Relaxed point defects in MgCdZn2S4 (I-42m)

Each is one defect in a periodic cell, named by the atoms that it adds and removes. Nearby atoms may have rearranged, and its site needn't be the most stable one. Unless it was free, the lattice is the bulk crystal's, which may come from another functional.

Cd in place of one S atom (Cd7Mg6S23Zn12, charge +4), loosely relaxed in r2SCAN:
48
Lattice="2.775 -8.3249 -5.6295 2.775 8.3249 -5.6295 8.3249 -2.775 5.6295" pbc="T T T"
Zn 5.531 -2.945 -8.5
Cd 5.761 0.218 -8.513
Zn 8.864 -0.39 -8.076
Zn 5.193 3.327 -8.097
S 4.075 -4.12 -7.179
S 7 -1.411 -7.114
S 4.154 1.473 -7.119
Cd 5.832 -5.294 -5.929
Mg 2.806 -2.713 -5.674
Cd 11.111 -0.006 -5.621
Cd 5.549 5.535 -5.618
Mg 8.381 -2.826 -5.469
Cd 5.598 0.055 -5.29
S 6.936 -4.145 -4.067
S 12.547 -4.073 -4.133
S 4.101 -1.45 -4.098
S 9.657 -1.35 -4.101
S 4.177 4.097 -4.096
S 7.073 1.516 -4.02
Zn 8.351 -5.565 -2.846
Zn 5.558 -2.715 -2.803
Zn 10.887 -2.743 -2.802
Zn 2.782 0.027 -2.842
Zn 5.604 2.797 -2.756
Zn 8.353 0.038 -2.739
S 9.7 -9.679 -1.597
S 1.427 -1.415 -1.593
S 6.906 -6.871 -1.519
S 4.255 -4.202 -1.514
S 9.726 -4.211 -1.53
S 6.914 -1.322 -1.535
S 4.246 1.312 -1.548
S 9.842 1.396 -1.512
S 6.902 4.307 -1.495
Mg 10.635 5.073 -0.619
Cd 8.167 2.635 -0.157
Mg 5.576 -5.543 0.022
Cd 8.309 -2.756 -0.022
Mg 5.603 0.019 -0.018
Mg 11.033 0.068 0.106
S 9.746 -6.842 1.418
S 4.248 -1.372 1.435
S 6.907 -4.185 1.502
S 9.762 -1.371 1.506
S 6.915 1.355 1.518
Zn 8.329 -5.527 2.709
Zn 5.564 -2.777 2.731
Zn 8.353 -0.029 2.743

Cd in place of one S atom (Cd7Mg6S23Zn12, charge -2), relaxed in r2SCAN:
48
Lattice="2.775 -8.3249 -5.6295 2.775 8.3249 -5.6295 8.3249 -2.775 5.6295" pbc="T T T"
Zn 7.696 -1.004 -8.984
Zn 5.419 -2.814 -8.456
Zn 5.465 2.888 -8.26
S 3.994 -4.093 -7.208
S 3.941 1.455 -7.053
S 6.843 -1.757 -6.932
Cd 5.114 -5.937 -5.772
Cd 5.557 0.041 -5.742
Cd 11.038 -0.025 -5.712
Mg 8.304 -2.973 -5.51
Mg 3.259 -8.205 -5.398
S 4.131 -1.413 -4.165
S 6.997 1.445 -4.188
S 6.853 -4.254 -4.101
S 12.578 -3.994 -4.121
S 9.622 -1.451 -4.131
S 4.11 4.152 -4.128
Cd 4.628 -6.836 -3.24
Zn 5.585 2.788 -2.858
Zn 8.288 -5.543 -2.789
Zn 5.56 -2.768 -2.842
Zn 11.065 -2.761 -2.805
Zn 2.809 0.009 -2.842
Zn 8.318 0.029 -2.84
S 1.309 -1.31 -1.624
S 4.28 1.357 -1.607
S 6.858 -6.845 -1.54
S 9.741 -4.199 -1.509
S 6.905 -1.305 -1.538
S 9.728 1.382 -1.515
S 6.926 4.18 -1.504
S 4.153 -3.944 -1.38
S 9.866 -9.836 -1.343
Mg 5.512 -5.482 -0.084
Mg 11.073 -5.568 0.022
Cd 8.309 -2.754 -0.009
Mg 5.523 0.022 -0.003
Cd 2.742 -2.516 0.083
Mg 11.006 0.051 0.064
Cd 8.371 2.828 0.07
S 9.701 -6.923 1.512
S 6.905 -4.235 1.485
S 9.701 -1.329 1.548
S 6.891 1.358 1.505
S 4.465 -1.39 1.656
Zn 8.32 -5.554 2.78
Zn 5.714 -2.828 2.923
Zn 8.225 -0.041 2.875

Cd in place of one S atom (Cd7Mg6S23Zn12, charge -4), relaxed in r2SCAN:
48
Lattice="2.775 -8.3249 -5.6295 2.775 8.3249 -5.6295 8.3249 -2.775 5.6295" pbc="T T T"
Zn 7.535 -0.841 -9.08
Zn 4.807 2.043 -9.058
Zn 5.396 -2.92 -8.474
S 4.01 -4.198 -7.13
S 6.758 -1.849 -6.973
S 3.736 1.264 -6.969
Cd 6.2 0.637 -6.588
Mg 8.391 -2.834 -5.613
Cd 5.436 -5.694 -5.502
Mg 2.909 -2.715 -5.52
Mg 2.984 -8.115 -5.205
S 9.686 -1.37 -4.187
S 4.281 -1.267 -4.185
S 7.001 1.462 -4.208
S 4.103 4.101 -4.19
S 12.428 -4.201 -4.13
S 7.121 -4.049 -4.02
Cd 4.62 -6.569 -3.151
Zn 10.988 -2.847 -2.855
Zn 2.863 -0.041 -2.859
Zn 8.353 0.073 -2.906
Zn 5.547 2.742 -2.908
Zn 5.596 -2.642 -2.849
Zn 8.327 -5.549 -2.728
S 9.76 1.428 -1.56
S 6.903 4.171 -1.574
S 9.78 -4.258 -1.451
S 1.322 -1.17 -1.483
S 6.994 -1.216 -1.505
S 4.248 1.391 -1.546
S 9.798 -9.89 -1.438
S 7.05 -6.866 -1.405
S 4.36 -3.969 -1.445
Mg 5.611 -5.483 -0.072
Cd 8.542 -8.247 0.039
Cd 8.371 -2.74 -0.028
Cd 2.788 -2.644 -0.03
Mg 5.507 0.005 0.002
Mg 10.972 0.037 0.024
Cd 8.253 2.728 -0.012
S 6.94 -4.176 1.491
S 6.862 1.307 1.528
S 9.794 -6.701 1.636
S 4.34 -1.384 1.578
S 9.714 -1.32 1.577
Zn 5.632 -2.797 2.815
Zn 8.382 -5.389 2.851
Zn 8.218 -0.079 2.892

Cd in place of one S atom (Cd7Mg6S23Zn12, charge +3, atomic moments summing to 0.5 μB), relaxed in r2SCAN:
48
Lattice="2.775 -8.3249 -5.6295 2.775 8.3249 -5.6295 8.3249 -2.775 5.6295" pbc="T T T"
Cd 6.038 0.485 -8.836
Zn 5.541 -2.884 -8.459
Zn 5.259 3.211 -8.16
Zn 8.744 -0.311 -8.15
S 4.075 -4.123 -7.162
S 4.16 1.409 -7.15
S 6.95 -1.405 -7.129
Cd 5.772 -5.34 -5.864
Mg 2.791 -2.729 -5.652
Cd 11.094 -0.025 -5.604
Mg 2.749 2.789 -5.576
Mg 8.327 2.769 -5.6
Cd 5.529 5.53 -5.599
Mg 8.337 -2.794 -5.531
Cd 5.575 0.033 -5.42
S 6.942 -4.143 -4.069
S 12.572 -4.067 -4.093
S 4.108 -1.448 -4.097
S 9.65 -1.39 -4.088
S 4.142 4.092 -4.088
S 7.028 1.475 -4.041
Zn 8.349 -5.564 -2.827
Zn 10.963 -2.771 -2.805
Zn 5.552 -2.727 -2.797
Zn 2.78 0.018 -2.844
Zn 5.58 2.777 -2.764
Zn 8.337 0.027 -2.747
S 9.695 -9.689 -1.595
S 1.413 -1.413 -1.585
S 6.905 -6.877 -1.502
S 4.237 -4.193 -1.496
S 9.732 -4.211 -1.519
S 6.902 -1.333 -1.518
S 4.218 1.307 -1.524
S 9.811 1.37 -1.499
S 6.887 4.264 -1.489
Mg 10.768 5.215 -0.474
Cd 8.254 2.712 -0.068
Cd 8.311 -2.764 -0.01
Mg 5.591 0.014 -0.006
S 9.726 -6.85 1.448
S 6.898 -4.2 1.502
S 4.245 -1.383 1.461
S 9.759 -1.364 1.51
S 6.907 1.361 1.517
Zn 8.3 -5.54 2.755
Zn 5.552 -2.809 2.765
Zn 8.344 -0.014 2.75

Cd in place of one S atom (Cd7Mg6S23Zn12, charge -1, atomic moments summing to 0.5 μB), relaxed in r2SCAN:
48
Lattice="2.775 -8.3249 -5.6295 2.775 8.3249 -5.6295 8.3249 -2.775 5.6295" pbc="T T T"
Zn 7.719 -1.048 -9.014
Zn 5.408 -2.835 -8.444
S 3.971 -4.11 -7.189
S 4.064 1.478 -7.128
S 6.839 -1.733 -6.956
Cd 5.554 0.028 -5.696
Cd 5.298 -5.604 -5.643
Mg 8.355 -2.9 -5.537
Mg 3.162 -8.316 -5.375
S 6.926 -4.153 -4.083
S 12.531 -4.054 -4.106
S 4.11 -1.4 -4.143
S 9.65 -1.407 -4.132
S 6.975 1.449 -4.145
S 4.107 4.135 -4.106
Cd 4.657 -6.885 -3.367
Zn 8.278 -5.536 -2.766
Zn 2.697 -5.378 -2.796
Zn 5.558 -2.724 -2.828
Zn 11.082 -2.729 -2.815
Zn 2.776 0.021 -2.832
Zn 8.313 0.025 -2.829
Zn 5.552 2.775 -2.808
Zn 11.094 2.77 -2.816
Zn 8.487 5.462 -2.685
S 6.78 -6.855 -1.587
S 1.34 -1.334 -1.576
S 9.736 -4.159 -1.523
S 4.18 -4.053 -1.46
S 6.875 -1.276 -1.514
S 4.185 1.379 -1.527
S 9.74 1.359 -1.506
S 6.926 4.16 -1.483
S 9.874 -9.852 -1.329
Cd 8.241 -8.336 -0.132
Mg 5.529 -5.499 -0.029
Mg 11.057 -5.515 0.003
Cd 2.782 -2.653 0.041
Cd 8.29 -2.741 -0.012
Mg 5.483 0.022 0.028
Mg 11.063 0.018 0.027
Cd 8.339 2.759 0.078
S 9.663 -6.878 1.45
S 6.924 -4.238 1.505
S 9.715 -1.327 1.527
S 4.431 -1.471 1.629
S 6.855 1.332 1.551
Zn 8.228 -0.074 2.864

Cd in place of one S atom (Cd7Mg6S23Zn12, charge -3, atomic moments summing to 0.5 μB), relaxed in r2SCAN:
48
Lattice="2.775 -8.3249 -5.6295 2.775 8.3249 -5.6295 8.3249 -2.775 5.6295" pbc="T T T"
Zn 7.648 -1.054 -8.979
Zn 5.358 -2.918 -8.499
Zn 5.426 2.82 -8.424
S 3.968 -4.173 -7.159
S 3.878 1.461 -7.091
S 6.755 -1.936 -6.959
Cd 6.255 0.543 -6.614
Cd 5.353 -5.7 -5.591
Mg 8.367 -2.919 -5.564
Mg 2.858 -2.682 -5.582
Mg 3.175 -8.261 -5.321
S 6.967 1.449 -4.251
S 9.645 -1.392 -4.181
S 4.257 -1.28 -4.242
S 4.063 4.07 -4.169
S 12.495 -4.08 -4.126
S 6.986 -4.115 -4.033
Cd 4.688 -6.886 -3.336
Zn 5.513 -2.657 -2.871
Zn 2.868 -0.038 -2.906
Zn 8.281 0.055 -2.908
Zn 5.541 2.727 -2.908
Zn 11.052 -2.731 -2.838
Zn 8.343 -5.504 -2.75
Zn 8.477 5.489 -2.7
S 1.338 -1.257 -1.596
S 4.228 1.373 -1.569
S 9.713 1.393 -1.556
S 6.992 -6.792 -1.458
S 9.787 -4.161 -1.498
S 4.17 -3.975 -1.453
S 6.904 -1.248 -1.518
S 6.907 4.141 -1.547
S 9.855 -9.871 -1.305
Mg 5.549 -5.451 -0.08
Cd 8.389 -8.261 -0.014
Cd 8.311 -2.728 -0.038
Mg 5.477 0.025 0.027
Mg 10.954 0.009 0.022
Cd 8.305 2.767 0.035
Cd 2.727 -2.596 0.065
S 9.74 -6.764 1.524
S 6.919 -4.191 1.486
S 6.871 1.327 1.533
S 4.433 -1.436 1.643
S 9.683 -1.338 1.56
Zn 8.325 -5.479 2.811
Zn 8.197 -0.091 2.894

Zn in place of one S atom (Cd6Mg6S23Zn13, charge +2), relaxed in r2SCAN:
48
Lattice="2.775 -8.3249 -5.6295 2.775 8.3249 -5.6295 8.3249 -2.775 5.6295" pbc="T T T"
Zn 6.065 0.514 -8.805
Zn 5.543 -2.847 -8.471
Zn 8.527 -0.14 -8.342
Zn 5.42 2.997 -8.339
S 4.074 -4.125 -7.17
S 6.93 -1.415 -7.137
S 4.168 1.381 -7.146
Cd 5.738 -5.358 -5.833
Mg 8.329 -2.765 -5.57
Cd 11.083 -0.019 -5.628
Mg 2.774 2.762 -5.603
Mg 8.324 2.763 -5.619
Cd 5.533 5.528 -5.618
Cd 5.563 0.005 -5.464
S 6.95 -4.131 -4.084
S 12.592 -4.041 -4.081
S 4.094 -1.461 -4.095
S 9.659 -1.406 -4.088
S 7.013 1.454 -4.063
S 4.132 4.09 -4.097
Zn 8.335 -5.573 -2.827
Zn 11.015 -2.772 -2.793
Zn 5.539 -2.748 -2.786
Zn 2.761 -0.007 -2.828
Zn 8.333 0.015 -2.758
Zn 5.57 2.769 -2.78
Zn 11.062 2.775 -2.831
Zn 8.32 5.518 -2.83
S 9.724 -9.722 -1.562
S 6.887 -6.894 -1.526
S 4.214 -4.212 -1.509
S 9.73 -4.217 -1.525
S 1.369 -1.385 -1.546
S 6.895 -1.345 -1.513
S 4.203 1.308 -1.515
S 9.788 1.349 -1.486
S 6.878 4.237 -1.487
Mg 11.091 -5.53 -0.014
Cd 8.309 -2.781 0
Mg 5.579 0.004 0.002
Cd 8.327 2.782 -0.023
S 9.726 -6.876 1.482
S 6.883 -4.212 1.511
S 4.224 -1.371 1.483
S 9.757 -1.362 1.514
S 6.908 1.372 1.497
Zn 8.312 -0.015 2.752
Mg 8.248 -2.846 5.42

Zn in place of one S atom (Cd6Mg6S23Zn13, charge +4), loosely relaxed in r2SCAN:
48
Lattice="2.775 -8.3249 -5.6295 2.775 8.3249 -5.6295 8.3249 -2.775 5.6295" pbc="T T T"
Zn 5.528 -3.028 -8.565
Zn 5.36 -0.192 -8.152
Zn 5.27 3.284 -8.163
Zn 8.806 -0.311 -8.136
S 4.085 -4.125 -7.179
S 6.971 -1.383 -7.176
S 4.203 1.45 -7.191
Cd 5.83 -5.301 -5.919
Mg 2.807 -2.711 -5.681
Mg 8.338 -2.8 -5.502
Cd 5.636 0.091 -5.242
S 6.939 -4.134 -4.075
S 12.565 -4.068 -4.128
S 4.11 -1.433 -4.117
S 9.639 -1.325 -4.145
S 4.199 4.06 -4.145
S 7.109 1.548 -4.009
Zn 8.359 -5.556 -2.854
Zn 10.833 -2.739 -2.862
Zn 5.561 -2.703 -2.809
Zn 2.786 0.03 -2.842
Zn 5.608 2.8 -2.755
Zn 8.362 0.041 -2.736
S 9.708 -9.677 -1.593
S 1.436 -1.396 -1.579
S 6.915 -6.852 -1.529
S 4.265 -4.178 -1.519
S 9.733 -4.197 -1.537
S 6.92 -1.316 -1.538
S 4.248 1.317 -1.547
S 9.861 1.377 -1.509
S 6.89 4.313 -1.489
Mg 10.782 5.227 -0.485
Cd 8.176 2.633 -0.179
Cd 8.353 -8.298 -0.006
Mg 5.589 -5.52 0.003
Cd 2.796 -2.773 0.008
Cd 8.304 -2.755 -0.017
Mg 5.605 0.019 -0.016
Mg 11.058 0.006 0.069
S 9.751 -6.817 1.43
S 4.257 -1.362 1.449
S 6.909 -4.181 1.508
S 9.765 -1.37 1.506
S 6.921 1.361 1.511
Zn 8.33 -5.505 2.739
Zn 5.57 -2.778 2.748
Zn 8.35 -0.025 2.738

Zn in place of one S atom (Cd6Mg6S23Zn13, charge -2), relaxed in r2SCAN:
48
Lattice="2.775 -8.3249 -5.6295 2.775 8.3249 -5.6295 8.3249 -2.775 5.6295" pbc="T T T"
Zn 8.294 -0.327 -8.482
Zn 5.554 -2.722 -8.442
S 4.039 -4.015 -7.264
S 6.986 -1.658 -6.964
S 3.98 1.449 -7.038
Cd 4.982 -5.945 -5.785
Cd 5.559 0.001 -5.725
Mg 3.105 -8.122 -5.639
Cd 11.114 -0.057 -5.568
Mg 8.247 -3.019 -5.476
S 4.116 -1.439 -4.161
S 6.989 1.42 -4.157
S 6.765 -4.359 -4.119
S 12.676 -3.932 -4.128
S 9.613 -1.502 -4.103
S 4.116 4.146 -4.106
Zn 4.193 -6.963 -3.58
Zn 8.224 -5.626 -2.796
Zn 2.746 -5.403 -2.788
Zn 5.518 -2.83 -2.839
Zn 11.101 -2.756 -2.775
Zn 2.815 -0.012 -2.819
Zn 8.312 -0.002 -2.824
Zn 5.578 2.767 -2.834
Zn 11.044 2.791 -2.803
Zn 8.416 5.464 -2.746
S 9.704 -4.226 -1.559
S 1.344 -1.363 -1.561
S 4.235 1.369 -1.573
S 9.777 -9.791 -1.467
S 6.909 -7 -1.465
S 6.882 -1.349 -1.547
S 9.715 1.361 -1.483
S 6.919 4.164 -1.473
S 4.166 -4.033 -1.375
Mg 5.522 -5.574 -0.095
Mg 11.057 -5.561 -0.015
Cd 8.306 -2.782 -0.01
Mg 5.531 0.026 -0.032
Cd 2.759 -2.604 0.128
Mg 11.032 0.022 0.074
Cd 8.424 2.868 0.104
S 9.665 -6.815 1.534
S 6.871 -4.255 1.481
S 6.892 1.376 1.473
S 4.423 -1.416 1.582
S 9.703 -1.356 1.558
Zn 8.253 0.011 2.839

Zn in place of one S atom (Cd6Mg6S23Zn13, charge -4), relaxed in r2SCAN:
48
Lattice="2.775 -8.3249 -5.6295 2.775 8.3249 -5.6295 8.3249 -2.775 5.6295" pbc="T T T"
Zn 7.714 -0.633 -9.128
Zn 5.047 2.185 -9.086
Zn 5.455 -2.838 -8.459
S 4.07 -4.157 -7.163
S 6.907 -1.726 -7.037
S 3.859 1.385 -7.028
Cd 5.653 0.084 -5.874
Mg 8.384 -2.855 -5.588
Mg 2.85 -2.767 -5.599
Cd 5.236 -5.911 -5.391
Mg 3.1 -8.013 -5.227
S 9.699 -1.382 -4.17
S 4.22 -1.337 -4.169
S 7.016 1.469 -4.221
S 4.125 4.144 -4.181
S 7.053 -4.097 -4.069
S 12.507 -4.115 -4.139
Zn 4.555 -6.659 -3.002
Zn 8.363 0.064 -2.899
Zn 5.558 2.775 -2.896
Zn 8.291 -5.551 -2.754
Zn 11.061 -2.8 -2.841
Zn 5.619 -2.734 -2.81
Zn 2.826 0.024 -2.827
S 4.257 1.407 -1.575
S 9.75 1.425 -1.555
S 6.925 4.185 -1.566
S 9.834 -9.88 -1.468
S 7.019 -6.916 -1.463
S 9.784 -4.22 -1.494
S 4.257 -4.011 -1.492
S 1.292 -1.185 -1.539
S 6.978 -1.236 -1.532
Mg 5.561 -5.528 -0.186
Cd 8.524 -8.275 -0.002
Cd 8.347 -2.755 -0.025
Cd 2.785 -2.593 -0.043
Mg 5.526 0.039 -0.031
Mg 11.006 0.069 0.026
Cd 8.31 2.788 0.022
S 6.885 -4.22 1.423
S 4.406 -1.392 1.534
S 9.722 -1.307 1.533
S 6.88 1.34 1.504
S 9.749 -6.699 1.584
Zn 8.338 -5.393 2.809
Zn 5.668 -2.802 2.81
Zn 8.247 -0.033 2.881

Zn in place of one S atom (Cd6Mg6S23Zn13, charge +3, atomic moments summing to 0.4 μB), relaxed in r2SCAN:
48
Lattice="2.775 -8.3249 -5.6295 2.775 8.3249 -5.6295 8.3249 -2.775 5.6295" pbc="T T T"
Zn 5.811 0.25 -8.593
Zn 5.54 -2.918 -8.496
Zn 8.656 -0.239 -8.227
Zn 5.312 3.115 -8.238
S 4.071 -4.124 -7.178
S 6.912 -1.379 -7.161
S 4.192 1.364 -7.169
Cd 5.794 -5.315 -5.89
Mg 2.767 2.773 -5.584
Mg 8.332 2.772 -5.616
Cd 5.55 5.532 -5.625
Mg 8.335 -2.764 -5.545
Cd 5.578 0.027 -5.363
S 6.945 -4.117 -4.087
S 12.599 -4.038 -4.077
S 4.092 -1.459 -4.09
S 9.656 -1.375 -4.103
S 4.165 4.081 -4.108
S 7.046 1.48 -4.035
Zn 8.343 -5.555 -2.852
Zn 10.943 -2.772 -2.816
Zn 5.547 -2.733 -2.788
Zn 2.771 0.013 -2.83
Zn 5.595 2.781 -2.759
Zn 8.346 0.021 -2.738
S 9.714 -9.7 -1.584
S 1.395 -1.39 -1.561
S 6.894 -6.868 -1.536
S 4.228 -4.217 -1.52
S 9.724 -4.213 -1.527
S 6.902 -1.335 -1.517
S 4.225 1.31 -1.528
S 9.828 1.359 -1.496
S 6.883 4.28 -1.485
Mg 10.928 5.387 -0.316
Cd 8.275 2.729 -0.093
Cd 8.316 -8.327 -0.011
Mg 11.104 -5.513 -0.027
Cd 8.305 -2.769 -0.005
Mg 5.593 0.016 -0.001
S 9.728 -6.859 1.455
S 6.892 -4.203 1.503
S 4.237 -1.37 1.467
S 9.766 -1.366 1.504
S 6.921 1.378 1.499
Zn 8.33 -0.02 2.736
Zn 8.303 -5.529 2.766
Zn 5.558 -2.802 2.772

Zn in place of one S atom (Cd6Mg6S23Zn13, charge -1, atomic moments summing to 0.5 μB), relaxed in r2SCAN:
48
Lattice="2.775 -8.3249 -5.6295 2.775 8.3249 -5.6295 8.3249 -2.775 5.6295" pbc="T T T"
Zn 5.569 -2.707 -8.467
Zn 8.402 -0.126 -8.215
Zn 5.437 2.835 -8.217
S 4.08 -4.019 -7.262
S 6.991 -1.574 -7.002
S 3.986 1.41 -7.007
Cd 5.043 -5.996 -5.897
Cd 5.554 -0.021 -5.641
Mg 8.222 -2.998 -5.506
Cd 11.143 -0.094 -5.495
S 6.751 -4.381 -4.161
S 12.7 -3.911 -4.157
S 4.106 -1.485 -4.152
S 9.601 -1.527 -4.087
S 7.002 1.411 -4.129
S 4.12 4.141 -4.108
Zn 4.205 -6.916 -3.661
Zn 5.523 -2.868 -2.857
Zn 2.801 -0.038 -2.852
Zn 8.254 -5.59 -2.837
Zn 11.109 -2.788 -2.795
Zn 8.302 -0.03 -2.796
Zn 5.58 2.773 -2.835
Zn 11.051 2.778 -2.806
Zn 8.318 5.521 -2.809
S 9.712 -9.731 -1.554
S 9.73 -4.243 -1.552
S 1.347 -1.368 -1.558
S 4.247 1.326 -1.611
S 6.858 -1.393 -1.542
S 9.721 1.347 -1.491
S 6.899 4.187 -1.491
S 7.008 -6.942 -1.383
S 4.179 -4.116 -1.387
Mg 0.213 0.237 -0.145
Mg 5.552 -5.572 -0.025
Mg 11.061 -5.605 -0.01
Cd 8.321 -2.793 -0.021
Mg 5.533 0.015 -0.032
Cd 2.756 -2.662 0.086
Mg 11.022 0.027 0.087
Cd 8.431 2.891 0.06
S 6.898 1.398 1.444
S 6.874 -4.217 1.511
S 9.73 -6.884 1.596
S 9.698 -1.361 1.554
S 4.266 -1.324 1.572
Zn 8.267 0.056 2.804

Zn in place of one S atom (Cd6Mg6S23Zn13, charge -3, atomic moments summing to 0.5 μB), loosely relaxed in r2SCAN:
48
Lattice="2.775 -8.3249 -5.6295 2.775 8.3249 -5.6295 8.3249 -2.775 5.6295" pbc="T T T"
Zn 7.843 -0.765 -9.039
Zn 5.483 -2.775 -8.468
Zn 5.489 2.676 -8.474
S 4.056 -4.083 -7.223
S 6.925 -1.677 -7.014
S 3.937 1.427 -7.043
Cd 5.581 0.024 -5.764
Cd 5.24 -5.854 -5.657
Mg 8.367 -2.876 -5.566
Mg 3.235 -8.075 -5.324
S 4.135 -1.401 -4.168
S 7.019 1.451 -4.222
S 6.945 -4.133 -4.13
S 12.585 -4.002 -4.139
S 9.688 -1.408 -4.149
S 4.121 4.142 -4.147
Zn 4.605 -6.831 -3.415
Zn 8.34 0.032 -2.874
Zn 5.607 2.795 -2.892
Zn 8.237 -5.548 -2.805
Zn 5.555 -2.775 -2.833
Zn 11.079 -2.776 -2.819
Zn 2.795 0.024 -2.845
S 6.801 -6.897 -1.626
S 6.914 -1.284 -1.553
S 1.293 -1.243 -1.583
S 4.289 1.376 -1.639
S 9.737 -4.219 -1.527
S 4.15 -4.017 -1.454
S 9.73 1.395 -1.524
S 6.947 4.187 -1.529
S 9.865 -9.808 -1.362
Cd 8.309 -8.22 -0.101
Mg 5.542 -5.499 -0.145
Mg 11.096 -5.576 0.004
Cd 8.315 -2.753 -0.034
Cd 2.753 -2.557 0.034
Mg 5.521 0.048 -0.023
Mg 11.016 0.055 0.044
Cd 8.367 2.832 0.072
S 9.725 -6.857 1.543
S 6.912 -4.241 1.455
S 9.696 -1.316 1.528
S 6.883 1.363 1.502
S 4.492 -1.438 1.571
Zn 8.341 -5.506 2.799
Zn 5.74 -2.818 2.905
Zn 8.241 -0.017 2.875

One Mg vacancy (Cd16Mg15S64Zn32, charge -2), relaxed in r2SCAN:
127
Lattice="11.0999 11.0999 0 -11.0999 11.0999 0 0 11.0999 11.259" pbc="T T T"
Mg 0.001 5.521 -0.001
Mg -5.55 5.556 0.002
Cd 2.784 8.319 0.002
Mg 0 11.104 0
Mg 5.587 11.106 0
Cd -8.437 13.764 0.046
Cd -2.782 13.884 0
Cd 2.783 13.884 0
Mg 0.001 16.692 0
Cd -2.665 19.537 0.049
S -1.334 4.185 1.52
S -4.207 6.896 1.529
S 1.341 6.89 1.513
S -6.919 9.77 1.521
S -1.345 9.76 1.514
S 4.215 9.764 1.511
S -9.848 12.354 1.487
S -4.216 12.446 1.513
S 1.343 12.449 1.517
S 6.922 12.439 1.523
S -6.913 15.293 1.477
S -1.342 15.321 1.51
S 4.208 15.312 1.527
S -4.189 18.017 1.481
S 1.335 18.025 1.524
S -1.245 20.956 1.478
Zn -2.757 5.525 2.796
Zn -5.578 8.344 2.795
Zn 0.002 8.321 2.816
Zn -2.783 11.106 2.815
Zn 2.783 11.101 2.817
Zn -8.397 11.165 2.776
Zn -11.037 13.804 2.774
Zn -5.577 13.889 2.802
Zn -0.006 13.887 2.815
Zn 5.576 13.86 2.796
Zn -8.314 16.628 2.804
Zn -2.784 16.68 2.805
Zn 2.759 16.679 2.797
Zn -5.525 19.42 2.806
Zn -0.061 19.506 2.774
Zn -2.693 22.142 2.773
S -1.434 6.978 4.108
S -4.125 9.668 4.106
S 1.432 9.673 4.109
S -6.977 12.539 4.118
S -1.433 12.537 4.11
S 4.126 12.539 4.11
S -9.665 15.226 4.116
S -4.119 15.224 4.094
S 1.435 15.229 4.107
S 6.981 15.223 4.116
S -6.982 18.086 4.098
S -1.432 18.085 4.116
S 4.121 18.083 4.119
S -4.117 20.772 4.113
S 1.446 20.762 4.125
S -1.439 23.647 4.127
Mg -2.774 8.33 5.625
Cd -5.55 11.109 5.628
Mg -8.318 13.885 5.627
Mg -2.781 13.885 5.63
Mg 2.773 13.878 5.626
Mg 8.327 13.879 5.633
Cd 5.551 16.65 5.63
Cd -11.09 16.651 5.63
Cd -5.55 16.652 5.629
Cd -0.01 16.651 5.629
Mg -8.321 19.426 5.632
Mg -2.779 19.426 5.626
Mg 2.775 19.429 5.634
Cd -5.55 22.19 5.629
Cd 0.002 22.201 5.605
Cd -0.002 11.101 5.653
S -1.446 9.663 7.134
S -4.124 12.539 7.139
S 1.438 12.547 7.131
S -1.436 15.225 7.143
S 4.12 15.223 7.142
S -9.667 18.085 7.142
S 1.435 18.078 7.15
S 6.98 18.084 7.14
S -6.982 20.773 7.146
S -4.126 23.639 7.149
S 1.434 23.637 7.148
S -6.981 15.224 7.163
S -4.119 18.087 7.159
S -1.431 20.773 7.15
S 4.126 20.769 7.153
S -1.435 26.33 7.153
Zn -0.002 19.42 8.442
Zn -2.783 22.201 8.441
Zn 2.783 22.206 8.443
Zn 0.005 24.987 8.444
Zn -2.704 11.167 8.482
Zn -0.063 13.804 8.484
Zn -5.524 13.889 8.455
Zn -2.786 16.628 8.453
Zn 2.758 16.625 8.462
Zn -8.316 16.68 8.454
Zn -5.575 19.42 8.452
Zn 5.578 19.444 8.464
Zn -11.039 19.506 8.484
Zn -8.407 22.142 8.485
Zn -5.576 24.96 8.463
Zn -2.759 27.78 8.463
S 1.334 15.284 9.738
S -1.341 17.989 9.745
S 4.208 17.996 9.73
S -4.215 20.863 9.747
S 1.345 20.86 9.744
S 6.92 20.87 9.738
S -6.922 23.538 9.735
S -1.343 23.549 9.742
S 4.216 23.546 9.746
S -4.207 26.412 9.731
S 1.343 26.421 9.748
S -1.334 29.125 9.736
S -1.252 12.353 9.771
S -4.188 15.293 9.781
S -6.911 18.017 9.778
S -9.854 20.956 9.781
Cd -2.663 13.765 11.211
Cd -8.435 19.537 11.211
Mg 5.55 16.655 11.256
Cd -2.783 19.419 11.257
Mg -5.586 22.206 11.258
